Relaxed structures from a DFT study of randomly placed H atoms on N sites in TiN (Fm-3m); 5.8 per 100 lattice sites, or 12% of the N sites

They can include metastable forms, forms that only their symmetry keeps from distorting, and reference structures, such as a clean host or a free molecule. Many lattices were held, and may come from another functional. Learned potentials proposed many of the starting structures, and made any amorphous part.

A periodic cell (12 H, 92 N and 104 Ti atoms), relaxed in PBEsol with the lattice free:
208
Lattice="6.3059 -8.4154 6.304 -10.5066 -6.3094 -0.0002 4.2071 -6.3171 -10.5172" pbc="T T T"
N -4.186 -14.73 -8.403
Ti -4.205 -12.605 -8.406
N -2.107 -12.632 -8.41
N -4.209 -10.523 -8.41
Ti -2.106 -10.535 -8.428
N 0.002 -10.539 -8.42
Ti 2.111 -10.541 -8.449
Ti 0.005 -8.497 -8.42
N -2.091 -8.416 -8.416
N 2.1 -8.416 -8.41
Ti 4.208 -8.425 -8.423
Ti 2.188 -6.294 -8.426
N 4.22 -6.311 -8.417
Ti -0.002 -12.624 -8.342
H -6.301 -10.518 -6.369
Ti -2.093 -16.844 -6.31
N 0.003 -16.839 -6.308
H -2.096 -14.793 -6.314
Ti -4.24 -14.723 -6.312
Ti 0.079 -14.736 -6.319
N 2.116 -14.739 -6.326
N -4.199 -12.625 -6.311
Ti -2.096 -12.564 -6.324
N 0.007 -12.631 -6.3
Ti 2.103 -12.628 -6.336
N 4.203 -12.622 -6.321
Ti 6.248 -12.627 -6.325
Ti -4.153 -10.525 -6.309
N -2.103 -10.52 -6.316
Ti 0.007 -10.525 -6.315
N 2.107 -10.518 -6.318
Ti 4.225 -10.522 -6.306
N 6.324 -10.518 -6.323
N -4.206 -8.421 -6.305
Ti -2.105 -8.416 -6.31
N 0.002 -8.418 -6.31
Ti 2.093 -8.405 -6.318
N 4.212 -8.421 -6.31
Ti 4.205 -6.374 -6.296
N 2.103 -6.315 -6.325
Ti 2.04 -4.219 -6.308
Ti 0.014 -6.314 -6.237
Ti 6.343 -14.734 -4.305
Ti -2.114 -6.322 -4.276
Ti 2.132 -6.311 -4.279
H 0.006 -18.939 -4.163
Ti 2.165 -18.93 -4.205
N -2.095 -16.838 -4.22
Ti -0.017 -16.776 -4.228
N 2.103 -16.838 -4.214
Ti 4.219 -16.837 -4.215
N 6.312 -16.833 -4.215
N -4.196 -14.728 -4.22
N 0.004 -14.733 -4.22
Ti 2.1 -14.744 -4.203
N 4.223 -14.738 -4.192
N 8.413 -14.732 -4.212
Ti -4.21 -12.623 -4.223
N -2.106 -12.629 -4.216
Ti 0.002 -12.64 -4.201
N 2.118 -12.626 -4.218
Ti 4.224 -12.633 -4.215
N 6.308 -12.633 -4.215
Ti 8.338 -12.629 -4.161
N -4.213 -10.521 -4.218
Ti -2.11 -10.524 -4.198
N 0.001 -10.525 -4.214
Ti 2.107 -10.509 -4.193
N 4.211 -10.518 -4.202
Ti 6.333 -10.529 -4.227
N -6.303 -8.419 -4.204
Ti -4.194 -8.419 -4.195
N -2.1 -8.42 -4.2
Ti 0 -8.407 -4.189
N 2.108 -8.413 -4.21
Ti 4.209 -8.391 -4.195
N -4.2 -6.314 -4.199
N 0.007 -6.317 -4.191
N 4.212 -6.305 -4.204
Ti 0.012 -4.218 -4.181
N 2.105 -4.212 -4.213
Ti -2.1 -14.73 -4.14
Ti -6.315 -10.527 -4.124
Ti 0.01 -10.528 -2.166
Ti -4.263 -6.32 -2.157
Ti 0.005 -6.308 -2.165
Ti 0.003 -18.935 -2.109
Ti -2.073 -16.866 -2.124
Ti 2.106 -16.857 -2.109
N 0.016 -16.842 -2.113
Ti -4.208 -14.741 -2.129
N -2.098 -14.733 -2.102
Ti 0.008 -14.738 -2.123
N 2.105 -14.728 -2.1
Ti 4.153 -14.724 -2.112
H 6.308 -14.73 -2.101
N -4.191 -12.623 -2.099
Ti -2.094 -12.612 -2.107
N 0.002 -12.629 -2.113
Ti 2.104 -12.611 -2.102
N 4.211 -12.625 -2.111
Ti 6.309 -12.555 -2.115
N 8.406 -12.635 -2.11
N -6.307 -10.519 -2.09
Ti -4.2 -10.492 -2.128
N -2.093 -10.514 -2.097
N 2.096 -10.52 -2.097
Ti 4.187 -10.522 -2.108
N 6.307 -10.519 -2.104
Ti -2.089 -8.47 -2.081
Ti 2.094 -8.473 -2.092
N -8.412 -8.419 -2.104
Ti -6.293 -8.413 -2.108
N -4.196 -8.404 -2.102
N 0.003 -8.408 -2.114
N 4.196 -8.418 -2.102
N -6.307 -6.312 -2.09
H -2.064 -6.265 -2.112
H 2.056 -6.303 -2.109
Ti 4.28 -6.318 -2.12
Ti -2.104 -4.255 -2.088
N -0.009 -4.215 -2.108
Ti 2.093 -4.176 -2.107
Ti 0.04 -2.103 -2.117
Ti 0.011 -8.376 -0.083
N -2.094 -16.835 -0.013
Ti 0.001 -16.773 0.004
N -4.213 -14.726 -0.002
Ti -2.11 -14.727 -0.012
N 0.005 -14.733 -0.008
Ti 2.118 -14.729 0.012
N 4.222 -14.734 -0.017
Ti 0.006 -12.702 -0.019
Ti -4.191 -12.631 0.018
N -2.097 -12.616 -0.006
N 2.104 -12.622 0.004
Ti 4.196 -12.633 0.005
N 6.3 -12.626 -0.008
Ti -6.323 -10.516 0.002
N -4.188 -10.508 -0.001
Ti -2.12 -10.506 0.002
H -0.001 -10.455 -0.008
Ti 2.133 -10.509 0
N 4.198 -10.517 0.001
Ti 6.328 -10.522 0.016
Ti -8.398 -8.436 0.021
N -6.294 -8.414 -0.01
Ti -4.182 -8.443 -0.004
N -2.081 -8.408 -0.004
N 2.084 -8.41 0.007
Ti 4.168 -8.405 0.003
N -8.422 -6.314 0
Ti -6.382 -6.315 0.025
H -4.146 -6.318 0.001
H -0.033 -6.348 -0.004
N 4.202 -6.31 -0.004
N -6.296 -4.214 -0.005
Ti -4.188 -4.151 -0.02
N -2.099 -4.217 -0.012
N 2.094 -4.217 -0.001
Ti -0.006 -4.146 -0.033
N -0.006 -2.101 -0.01
Ti -0.022 -0.054 -0.028
Ti -2.074 -6.317 0.063
Ti 2.152 -6.311 0.052
Ti -2.117 -2.103 0.063
Ti 4.19 -10.528 2.049
Ti -6.29 -8.407 2.032
Ti 4.189 -6.304 2.046
Ti -2.103 -16.85 2.088
Ti -4.219 -14.722 2.133
N -2.107 -14.732 2.088
Ti 0.008 -14.726 2.109
N -4.204 -12.618 2.099
Ti -2.097 -12.611 2.086
N 0.002 -12.627 2.092
Ti 2.111 -12.61 2.118
N 4.209 -12.63 2.113
Ti 0.006 -10.582 2.143
N -6.297 -10.506 2.107
Ti -4.187 -10.509 2.128
N -2.085 -10.507 2.099
N 2.094 -10.514 2.101
N 6.295 -10.521 2.103
N -4.204 -8.411 2.101
Ti -2.159 -8.401 2.059
H 0 -8.413 2.099
Ti 2.164 -8.412 2.103
N 4.202 -8.417 2.106
N -2.097 -6.309 2.096
N 2.094 -6.314 2.1
Ti 0.005 -6.245 2.149
N 0.006 -4.205 2.095
Ti 2.107 -4.232 2.097
Ti -4.156 -12.619 4.125
N -4.205 -14.722 4.204
Ti -2.113 -14.71 4.196
N -2.106 -12.623 4.196
Ti 0.004 -12.63 4.2
N 2.106 -12.635 4.202
Ti -2.111 -10.533 4.199
N 0.002 -10.518 4.192
Ti 2.052 -10.528 4.196
H 4.205 -10.52 4.203
N 2.107 -8.424 4.185
Ti 4.213 -8.388 4.215
H 4.21 -6.316 4.208
Ti 0 -8.409 4.284

A periodic cell (12 H, 92 N and 104 Ti atoms), relaxed in PBEsol with the lattice free:
208
Lattice="-10.5082 -0.0036 -6.305 -4.2078 8.4121 8.419 4.2126 8.4131 -8.4176" pbc="T T T"
N -6.3 8.405 -12.623
Ti -4.173 8.415 -12.608
N -6.31 6.288 -10.511
Ti -4.195 6.294 -10.528
Ti -8.373 6.359 -10.509
Ti -6.308 8.414 -10.516
N -4.205 8.401 -10.514
Ti -2.101 8.408 -10.512
N 0.007 8.406 -10.517
N -6.312 10.517 -10.522
Ti -4.197 10.511 -10.503
Ti -2.107 10.507 -8.494
Ti -8.345 4.195 -8.373
N -6.302 4.195 -8.413
N -8.415 6.296 -8.414
Ti -6.342 6.28 -8.423
N -4.209 6.304 -8.412
Ti -2.086 6.305 -8.41
Ti -8.362 8.388 -8.427
N -6.304 8.398 -8.41
Ti -4.183 8.431 -8.417
N -2.102 8.407 -8.409
Ti -0.008 8.432 -8.414
N 2.106 8.415 -8.411
N -8.408 10.507 -8.401
Ti -6.301 10.514 -8.41
N -4.203 10.51 -8.402
Ti -8.421 12.613 -8.412
N -6.306 12.629 -8.415
Ti 0.012 6.345 -6.358
Ti -2.101 12.681 -6.359
Ti -10.502 0.008 -6.307
Ti -8.42 2.103 -6.329
N -6.304 2.103 -6.31
N -8.399 4.203 -6.315
Ti -6.299 4.206 -6.323
N -4.206 4.199 -6.311
Ti -2.162 4.205 -6.326
Ti -8.424 6.308 -6.339
N -6.297 6.301 -6.309
Ti -4.173 6.302 -6.303
N -2.083 6.289 -6.311
N 2.104 6.299 -6.312
Ti -2.095 8.325 -6.309
Ti -10.497 8.412 -6.251
N -8.4 8.408 -6.309
Ti -6.305 8.403 -6.304
N -4.196 8.411 -6.31
N -0.001 8.409 -6.307
Ti 2.087 8.377 -6.287
Ti -8.414 10.508 -6.308
N -6.291 10.519 -6.307
Ti -4.23 10.524 -6.304
H -2.095 10.507 -6.257
Ti 0.045 10.524 -6.312
N 2.107 10.507 -6.311
N -8.392 12.616 -6.304
Ti -6.266 12.627 -6.307
N -4.185 12.619 -6.3
N -10.5 14.722 -6.301
Ti -8.388 14.719 -6.305
N -6.292 14.722 -6.301
Ti -10.507 4.196 -6.222
Ti -0.013 8.508 -4.252
Ti -10.511 10.524 -4.266
Ti -10.506 2.102 -4.213
N -8.414 2.099 -4.207
Ti -6.325 2.092 -4.207
N -4.196 2.098 -4.208
N -10.525 4.206 -4.192
Ti -8.403 4.202 -4.206
N -6.291 4.202 -4.204
Ti -4.163 4.202 -4.219
N -2.08 4.201 -4.211
Ti -0.061 4.196 -4.202
H 2.087 4.203 -4.211
Ti -10.487 6.308 -4.214
N -8.391 6.307 -4.211
Ti -6.319 6.308 -4.194
N -4.202 6.308 -4.204
Ti -2.145 6.318 -4.195
H 0.013 6.26 -4.209
N -10.509 8.412 -4.2
Ti -8.416 8.409 -4.187
N -6.29 8.406 -4.203
Ti -4.16 8.434 -4.205
N -2.082 8.406 -4.199
N 2.088 8.406 -4.206
Ti -2.086 10.434 -4.171
N -8.391 10.507 -4.206
Ti -6.277 10.509 -4.216
N -4.173 10.514 -4.201
N -0.014 10.525 -4.2
Ti 2.079 10.498 -4.19
Ti -4.224 12.543 -4.202
N -10.503 12.615 -4.192
Ti -8.407 12.608 -4.182
N -6.289 12.623 -4.202
H -2.109 12.628 -4.199
Ti 0.046 12.596 -4.207
Ti -10.534 14.697 -4.177
N -8.414 14.72 -4.207
Ti -6.358 14.729 -4.213
H -4.191 14.72 -4.197
Ti -8.327 10.503 -2.16
H -2.089 10.498 -2.15
N -6.299 2.103 -2.114
Ti -4.176 2.1 -2.083
N -2.092 2.095 -2.106
Ti 0 2.06 -2.059
Ti -10.49 4.2 -2.106
N -8.409 4.217 -2.097
Ti -6.324 4.208 -2.085
N -4.206 4.209 -2.101
Ti -2.144 4.208 -2.09
H -0.002 4.237 -2.138
N -10.521 6.313 -2.097
Ti -8.411 6.334 -2.101
N -6.294 6.307 -2.09
Ti -4.179 6.306 -2.106
N -2.081 6.301 -2.108
Ti 0.02 6.262 -2.082
Ti -2.14 8.339 -2.091
Ti -10.493 8.363 -2.096
N -8.4 8.427 -2.096
Ti -6.311 8.402 -2.102
N -4.195 8.405 -2.098
H -0.003 8.363 -2.108
H -10.555 10.526 -2.093
N -6.296 10.51 -2.095
Ti -4.255 10.524 -2.105
Ti 0.049 10.597 -2.093
Ti -10.43 12.628 -2.085
N -8.392 12.599 -2.092
Ti -6.305 12.628 -2.091
N -4.196 12.627 -2.123
N -0.007 12.63 -2.097
N -6.301 14.723 -2.104
Ti -4.192 14.72 -2.052
N -2.098 14.733 -2.096
Ti -0.007 14.72 -2.119
Ti -2.097 12.7 -2.048
Ti -4.211 12.601 -0.107
N -4.205 2.099 0.006
Ti -2.095 2.111 -0.021
N -0.003 2.108 -0.007
Ti -8.402 4.175 0.025
N -6.301 4.208 0.011
Ti -4.204 4.187 0.023
N -2.108 4.211 0.002
N -12.614 6.314 0.016
Ti -10.511 6.337 0.024
N -8.41 6.314 0.013
Ti -6.308 6.325 0.015
N -4.194 6.305 0.004
Ti -2.08 6.311 -0.027
N 0.001 6.305 -0.017
Ti -12.605 8.442 -0.009
N -10.51 8.426 0
Ti -8.413 8.382 0.001
N -6.306 8.419 0.01
Ti -4.197 8.426 0.003
N -2.097 8.419 -0.009
N -12.62 10.519 -0.001
H -8.405 10.51 0.003
Ti -6.224 10.519 0.025
N -4.188 10.518 0.014
N -0.006 10.513 -0.008
N -6.305 12.621 0.006
N -2.109 12.62 0.003
Ti 0.005 12.614 0.001
Ti -8.412 12.653 -0.002
N -4.198 14.716 0.005
Ti -2.099 14.724 0.022
Ti -10.582 10.513 0.053
Ti -2.108 10.516 0.096
N -4.222 4.206 2.114
Ti -2.134 4.214 2.09
Ti -8.406 6.297 2.068
N -6.314 6.315 2.115
Ti -4.224 6.3 2.12
N -2.101 6.318 2.101
N -12.608 8.412 2.111
Ti -10.507 8.407 2.098
N -8.411 8.412 2.105
Ti -6.321 8.415 2.119
N -4.202 8.416 2.11
Ti -2.093 8.433 2.095
N -6.297 10.51 2.111
Ti -4.212 10.482 2.075
N -2.103 10.524 2.119
Ti -2.045 12.626 2.059
Ti -8.384 10.513 2.161
H -4.208 12.621 2.152
N -2.108 4.209 4.204
N -4.205 6.306 4.209
Ti -2.116 6.327 4.219
Ti -6.247 6.379 4.209
N -10.508 8.407 4.213
N -6.309 8.422 4.209
Ti -4.203 8.353 4.215
N -2.1 8.435 4.195
Ti -8.423 8.466 4.209
Ti -6.351 10.507 4.219
H -4.167 10.54 4.211
Ti -2.135 10.498 4.201
Ti -6.309 8.409 6.3
N -4.204 8.418 6.317

A periodic cell (12 H, 92 N and 104 Ti atoms), relaxed in PBEsol with the lattice free:
208
Lattice="-0.0001 -8.419 8.4048 -4.2123 8.4252 8.4111 -12.6169 -2.1014 -2.0977" pbc="T T T"
Ti -12.608 -4.139 0.016
N -12.616 -2.086 0.004
Ti -10.528 -2.084 -0.001
N -8.413 -2.097 0.008
Ti -6.283 -2.074 -0.005
Ti -8.48 -0.044 0.026
H -6.307 -0.043 0
Ti -12.611 0.011 0.084
Ti -4.134 -0.008 0.072
N -12.621 -4.208 2.11
Ti -10.496 -4.237 2.073
N -8.405 -4.195 2.106
Ti -6.314 -4.23 2.141
Ti -12.62 -2.101 2.104
N -10.514 -2.101 2.115
Ti -8.404 -2.096 2.099
N -6.305 -2.099 2.087
Ti -4.208 -2.101 2.096
N -2.092 -2.114 2.098
N -12.615 0.006 2.122
Ti -10.502 -0.023 2.096
N -8.421 0.005 2.108
N -4.21 0.002 2.105
Ti -2.093 -0.016 2.105
Ti -8.371 2.118 2.128
Ti -4.21 2.1 2.096
Ti -12.618 -6.305 2.17
Ti -6.339 0.019 2.161
Ti -6.311 -2.107 4.136
Ti -6.303 2.119 4.14
N -12.619 -6.317 4.219
Ti -10.517 -6.321 4.218
N -8.413 -6.311 4.201
Ti -12.623 -4.207 4.216
N -10.522 -4.202 4.214
Ti -8.414 -4.198 4.207
N -6.308 -4.203 4.203
Ti -4.198 -4.217 4.205
N -2.098 -4.21 4.194
N -12.619 -2.099 4.214
Ti -10.499 -2.085 4.228
N -8.405 -2.095 4.216
N -4.216 -2.107 4.208
Ti -2.122 -2.102 4.205
Ti -12.634 0.014 4.221
N -10.524 0.008 4.208
Ti -8.411 0.011 4.187
N -6.315 0.003 4.213
Ti -4.216 0.007 4.194
N -2.106 0 4.208
Ti -14.728 2.115 4.224
N -12.622 2.109 4.221
N -8.414 2.112 4.203
N -4.213 2.11 4.21
Ti -2.114 2.103 4.189
Ti -12.625 4.214 4.208
N -6.309 4.212 4.204
Ti -4.22 4.204 4.219
N -2.107 4.213 4.21
Ti -10.522 2.098 4.288
H -12.617 -8.412 6.304
Ti -10.415 -8.406 6.317
N -8.402 -8.415 6.308
Ti -6.386 -8.406 6.276
N -10.517 -6.319 6.301
Ti -8.411 -6.297 6.29
N -6.301 -6.331 6.302
Ti -4.199 -6.259 6.31
N -2.097 -6.321 6.308
Ti -12.612 -6.223 6.312
Ti -6.336 -4.309 6.312
N -12.62 -4.193 6.319
Ti -10.503 -4.216 6.297
N -8.409 -4.2 6.296
N -4.221 -4.205 6.301
Ti -2.103 -4.222 6.288
N -14.719 -2.097 6.316
Ti -12.61 -2.108 6.273
N -10.524 -2.1 6.319
Ti -8.5 -2.118 6.321
Ti -4.152 -2.106 6.309
N -2.106 -2.107 6.308
H -6.309 -2.046 6.304
Ti -14.727 0.019 6.337
N -12.624 0.002 6.315
Ti -10.517 0.009 6.314
N -8.405 0.006 6.298
Ti -6.313 0.005 6.308
N -4.226 -0.003 6.293
Ti -2.128 0 6.318
N -14.729 2.114 6.323
Ti -12.62 2.12 6.282
N -10.521 2.118 6.33
Ti -8.487 2.126 6.316
H -6.31 2.057 6.309
Ti -4.145 2.103 6.324
N -2.106 2.104 6.31
Ti -14.702 4.208 6.343
N -12.615 4.219 6.313
Ti -10.528 4.223 6.263
N -8.411 4.216 6.297
N -4.211 4.211 6.303
Ti -6.311 4.298 6.315
Ti -12.599 6.314 6.329
Ti -8.439 6.26 6.327
Ti -4.207 6.318 6.311
Ti -10.579 -6.372 8.34
Ti -4.226 4.212 8.333
N -10.521 -8.418 8.399
N -2.102 -8.414 8.402
N -12.615 -6.319 8.403
H -8.429 -6.309 8.412
Ti -6.233 -6.261 8.402
N -4.213 -6.323 8.408
Ti -2.192 -6.31 8.405
Ti -12.668 -4.278 8.418
N -14.714 -4.207 8.409
H -10.514 -4.218 8.411
Ti -8.36 -4.16 8.4
N -6.309 -4.211 8.399
Ti -4.213 -4.21 8.403
N -2.107 -4.217 8.403
Ti -14.772 -2.103 8.413
N -8.411 -2.096 8.405
N -4.217 -2.104 8.403
Ti -2.109 -2.108 8.418
H -12.62 -2.037 8.417
Ti -10.46 -2.028 8.406
N -14.728 0.011 8.417
Ti -12.647 0.003 8.412
N -10.52 0.01 8.418
Ti -8.388 0.003 8.409
N -6.306 0.002 8.4
Ti -4.212 0.017 8.387
Ti -10.45 2.036 8.416
Ti -14.722 2.114 8.409
H -12.673 2.072 8.421
N -8.415 2.105 8.403
N -4.218 2.115 8.414
N -14.729 4.229 8.418
Ti -8.336 4.222 8.395
N -6.306 4.218 8.419
Ti -12.684 4.282 8.418
H -10.526 4.277 8.407
N -8.419 6.325 8.418
Ti -6.33 6.319 8.4
N -4.212 6.303 8.424
Ti -4.224 8.344 8.416
Ti -6.314 -2.103 8.467
Ti -6.318 2.112 8.469
Ti -12.66 -6.296 10.509
H -10.517 -6.316 10.496
N -6.318 -6.317 10.499
N -2.099 -6.315 10.495
Ti -14.693 -4.202 10.495
N -12.612 -4.209 10.518
Ti -10.522 -4.151 10.53
N -8.434 -4.218 10.508
Ti -6.347 -4.223 10.496
N -4.205 -4.201 10.518
Ti -2.078 -4.207 10.511
N -14.721 -2.093 10.513
Ti -12.608 -2.124 10.531
N -10.521 -2.098 10.511
Ti -8.44 -2.142 10.491
N -6.306 -2.095 10.51
Ti -4.186 -2.097 10.495
Ti -14.706 0.03 10.495
N -12.624 0.005 10.507
Ti -10.543 0.007 10.513
N -8.414 -0.005 10.51
Ti -6.305 0.025 10.51
N -4.203 0.004 10.51
Ti -4.207 2.046 10.501
N -14.729 2.113 10.518
Ti -12.62 2.131 10.522
N -10.521 2.106 10.509
Ti -8.427 2.121 10.506
N -6.313 2.116 10.518
N -8.435 4.223 10.503
Ti -6.404 4.214 10.515
H -4.144 4.222 10.519
N -14.725 -4.195 12.616
N -10.52 -4.206 12.604
Ti -8.406 -4.204 12.602
Ti -14.737 -2.089 12.601
N -12.627 -2.097 12.605
Ti -10.502 -2.09 12.619
N -8.415 -2.096 12.609
Ti -6.324 -2.103 12.614
N -4.2 -2.099 12.61
N -14.731 0.005 12.621
Ti -12.631 0.004 12.599
N -10.517 0.004 12.632
Ti -8.401 0.006 12.56
N -6.315 0.004 12.616
Ti -4.217 0.01 12.627
Ti -10.513 2.107 12.61
N -8.417 2.104 12.613
Ti -6.322 2.109 12.623
N -4.211 2.117 12.597
Ti -4.211 2.113 14.639
N -14.727 -2.09 14.707
N -10.515 -2.087 14.716
N -6.323 -2.083 14.704
H -8.419 0.005 14.71
Ti -6.237 0.008 14.714
N -4.204 0.009 14.726
